Relaxed structures: P42/nmc Nb4O5(201) on Fm-3m Cu(111)

1 cell of Nb4O5(201) on 14 of Cu(111), with [010] along [2-31]; the film is strained by +0.5% and −0.9% in the plane and +0.3% along its normal. The learned potential PET-MAD placed the film on the substrate, for up to three pairs of terminations. DFT then relaxed up to 6 Å on each side of the interface, with the rest of the substrate held and the rest of the film rigid, and the same atoms of each slab alone.

The interface (84 Cu, 40 Nb and 50 O atoms), relaxed in r2SCAN+rVV10:
174
Lattice="-1.262 6.5574 0 -11.3577 -2.1858 0 0 0 38.4" pbc="T T F"
Cu -10.095 -1.462 6.908
Cu -11.357 0.724 6.908
Cu -8.833 0.724 6.908
Cu -6.309 0.724 6.908
Cu -3.785 0.724 6.908
Cu -1.261 0.724 6.908
Cu -10.095 2.909 6.908
Cu -7.571 2.909 6.908
Cu -5.047 2.909 6.908
Cu -2.523 2.909 6.908
Cu -8.833 5.095 6.908
Cu -6.309 5.095 6.908
Cu -3.785 5.095 6.908
Cu -1.261 5.095 6.908
Cu -11.358 -0.734 8.936
Cu -8.834 -0.734 8.936
Cu -6.31 -0.734 8.936
Cu -10.096 1.452 8.936
Cu -7.572 1.452 8.936
Cu -5.048 1.452 8.936
Cu -2.524 1.452 8.936
Cu -11.358 3.638 8.936
Cu -8.834 3.638 8.936
Cu -6.31 3.638 8.936
Cu -3.786 3.638 8.936
Cu -1.262 3.638 8.936
Cu -5.048 5.824 8.936
Cu -2.524 5.824 8.936
Cu -11.353 -2.184 10.968
Cu -10.091 0.002 10.968
Cu -7.567 0.002 10.968
Cu -5.043 0.002 10.968
Cu -2.519 0.002 10.968
Cu -11.353 2.188 10.968
Cu -8.829 2.188 10.968
Cu -6.305 2.188 10.968
Cu -3.781 2.188 10.968
Cu -1.257 2.188 10.968
Cu -10.091 4.374 10.968
Cu -7.567 4.374 10.968
Cu -5.043 4.374 10.968
Cu -2.519 4.374 10.968
Cu -10.088 -1.46 13.013
Cu -11.354 0.721 12.998
Cu -8.808 0.733 13.004
Cu -3.791 0.716 13.028
Cu -1.255 0.71 13.002
Cu -10.089 2.913 13.002
Cu -7.547 2.899 13.012
Cu -5.047 2.891 13.03
Cu -2.517 2.899 13.007
Cu -8.812 5.104 13.009
Cu -6.307 5.089 13.047
Cu -3.783 5.093 13.036
Cu -1.259 5.09 13.027
Cu -6.293 0.711 13.054
Cu -11.38 -0.75 15.041
Cu -8.799 -0.736 15.022
Cu -10.077 1.436 15.002
Cu -2.509 1.416 15.037
Cu -8.79 3.634 15
Cu -3.767 3.604 15.041
Cu -5.026 1.42 15.142
Cu -7.531 1.46 15.105
Cu -11.331 3.635 15.062
Cu -6.291 3.619 15.1
Cu -1.273 3.598 15.059
Cu -5.042 5.819 15.092
Cu -2.521 5.812 15.09
Cu -6.3 -0.758 15.158
Cu -10.091 -0.054 16.944
Cu -11.354 2.134 17.001
Cu -8.852 2.216 17.045
Cu -7.612 0.04 17.142
Cu -1.328 2.114 17.148
Cu -3.707 2.163 17.128
Cu -9.968 4.374 17.065
Cu -4.957 4.358 17.055
Cu -2.527 4.361 17.142
Cu -1.261 6.491 17.095
Cu -5.034 -0.068 17.227
Cu -2.522 -0.023 17.231
Cu -6.214 2.188 17.202
Cu -7.519 4.301 17.224
O -10.797 -1.407 18.854
O -11.34 1.448 18.89
O -8.236 0.528 19.197
O -5.395 -0.314 19.296
O -5.949 2.387 19.281
Nb -10.825 3.444 19.319
Nb -7.196 -1.219 19.564
Nb -4.223 1.307 19.648
Nb -7.91 2.583 19.557
Nb -5.557 4.462 19.735
Nb -1.244 0.526 19.764
Nb -1.768 3.205 19.778
O -3.083 -0.422 20.143
Nb -10.214 0.171 20.088
O -3.819 3.354 20.139
O -1.254 5.318 20.404
O -9.036 -1.585 20.58
O -9.75 2.225 20.577
O -6.922 -0.66 21.54
O -7.462 2.148 21.542
O -4.498 1.269 21.623
O -1.523 0.387 21.892
O -2.06 3.203 21.894
Nb -6.982 4.186 22.008
Nb -3.318 -0.552 22.29
Nb -11.72 -0.118 22.284
Nb -4.08 3.392 22.289
Nb -8.768 -0.95 22.546
Nb -9.284 1.739 22.546
Nb -1.651 5.222 22.538
Nb -6.374 0.904 22.806
O -10.598 -1.846 22.901
O -11.317 1.904 22.903
O -8.876 3.822 23.077
O -5.18 -0.807 23.29
O -5.902 2.936 23.291
O -3.068 0.094 24.255
O -3.608 2.891 24.257
O -0.63 2.013 24.466
O -9.02 -1.057 24.659
O -9.561 1.743 24.661
Nb -3.162 4.929 24.774
Nb -10.85 -1.959 25.022
Nb -7.861 0.621 25.028
Nb -11.591 1.917 25.027
Nb -4.922 -0.207 25.273
Nb -5.443 2.477 25.272
Nb -9.17 3.77 25.271
Nb -2.514 1.649 25.521
O -6.746 -1.112 25.636
O -7.471 2.645 25.64
O -5.042 4.561 25.832
O -1.347 -0.073 26.041
O -2.065 3.686 26.038
O -10.579 -1.371 27.012
O -11.124 1.465 27.015
O -8.133 0.569 27.195
O -5.164 -0.328 27.394
O -5.711 2.501 27.394
Nb -10.637 3.489 27.47
Nb -4.027 1.361 27.725
Nb -6.976 -1.22 27.762
Nb -7.724 2.663 27.765
Nb -1.089 0.587 27.997
Nb -1.586 3.169 27.996
Nb -5.308 4.514 28.024
O -2.875 -0.35 28.33
Nb -10.026 0.206 28.274
O -3.591 3.377 28.329
O -1.147 5.312 28.703
O -8.831 -1.495 28.777
O -9.546 2.231 28.778
O -6.672 -0.577 29.715
O -7.205 2.181 29.72
O -4.326 1.301 29.88
O -1.304 0.435 30.205
O -1.842 3.23 30.202
Nb -6.755 4.238 30.331
Nb -3.188 -0.524 30.383
Nb -3.951 3.424 30.38
Nb -11.38 -0.053 30.507
Nb -1.394 5.268 30.595
Nb -8.581 -0.997 30.7
Nb -9.128 1.854 30.7
Nb -6.162 0.95 30.984
O -10.371 -1.798 31.218
O -11.09 1.937 31.217
O -8.793 3.844 31.2
O -4.907 -0.576 31.506
O -5.563 2.836 31.5

The strained slab of P42/nmc Nb4O5(201) alone (40 Nb and 50 O atoms), relaxed in r2SCAN+rVV10:
90
Lattice="-1.262 6.5574 0 -11.3577 -2.1858 0 0 0 25.92" pbc="T T F"
O -10.82 -1.598 6.565
O -11.416 1.506 6.564
O -5.333 -0.39 6.915
O -8.212 0.512 6.883
O -5.873 2.42 6.915
Nb -10.93 3.39 7.187
Nb -7.104 -1.215 7.431
Nb -7.823 2.529 7.432
Nb -4.251 1.275 7.556
Nb -5.552 4.425 7.584
Nb -1.183 0.547 7.703
Nb -1.673 3.091 7.703
Nb -10.202 0.131 7.753
O -3.032 -0.424 7.874
O -3.751 3.305 7.874
O -1.207 5.261 8.264
O -9.029 -1.616 8.36
O -9.76 2.186 8.36
O -6.883 -0.691 9.338
O -7.424 2.124 9.338
O -4.453 1.236 9.414
O -1.482 0.338 9.768
O -2.028 3.174 9.77
Nb -6.949 4.156 9.81
Nb -3.271 -0.61 10.106
Nb -11.666 -0.151 10.097
Nb -4.041 3.39 10.107
Nb -8.751 -0.978 10.331
Nb -9.266 1.697 10.331
Nb -1.606 5.185 10.418
O -10.559 -1.867 10.712
Nb -6.354 0.87 10.653
O -11.274 1.854 10.715
O -8.857 3.788 10.882
O -5.15 -0.83 11.095
O -5.868 2.896 11.095
O -3.03 0.06 12.068
O -3.57 2.857 12.07
O -0.592 1.979 12.279
O -8.982 -1.091 12.472
O -9.523 1.71 12.474
Nb -3.124 4.896 12.587
Nb -10.812 -1.993 12.835
Nb -7.823 0.587 12.841
Nb -11.553 1.883 12.84
Nb -4.884 -0.241 13.086
Nb -5.405 2.443 13.086
Nb -9.132 3.736 13.084
Nb -2.476 1.616 13.334
O -6.708 -1.146 13.449
O -7.433 2.611 13.453
O -5.004 4.527 13.645
O -1.309 -0.106 13.854
O -2.027 3.652 13.851
O -10.541 -1.405 14.825
O -11.086 1.431 14.828
O -8.095 0.535 15.008
O -5.126 -0.361 15.207
O -5.673 2.467 15.207
Nb -10.599 3.455 15.283
Nb -3.989 1.327 15.538
Nb -6.938 -1.254 15.576
Nb -7.686 2.629 15.578
Nb -1.051 0.553 15.81
Nb -1.548 3.135 15.81
Nb -5.27 4.48 15.838
O -2.837 -0.384 16.144
Nb -9.988 0.173 16.087
O -3.554 3.343 16.142
O -1.109 5.279 16.516
O -8.793 -1.529 16.59
O -9.508 2.198 16.591
O -6.634 -0.611 17.529
O -7.167 2.147 17.533
O -4.288 1.267 17.694
O -1.266 0.401 18.018
O -1.804 3.196 18.015
Nb -6.717 4.205 18.144
Nb -3.15 -0.557 18.196
Nb -3.913 3.39 18.194
Nb -11.342 -0.087 18.321
Nb -1.356 5.234 18.408
Nb -8.543 -1.031 18.513
Nb -9.09 1.82 18.513
Nb -6.124 0.916 18.797
O -10.333 -1.831 19.031
O -11.052 1.903 19.03
O -8.755 3.81 19.013
O -4.869 -0.61 19.32
O -5.525 2.803 19.314
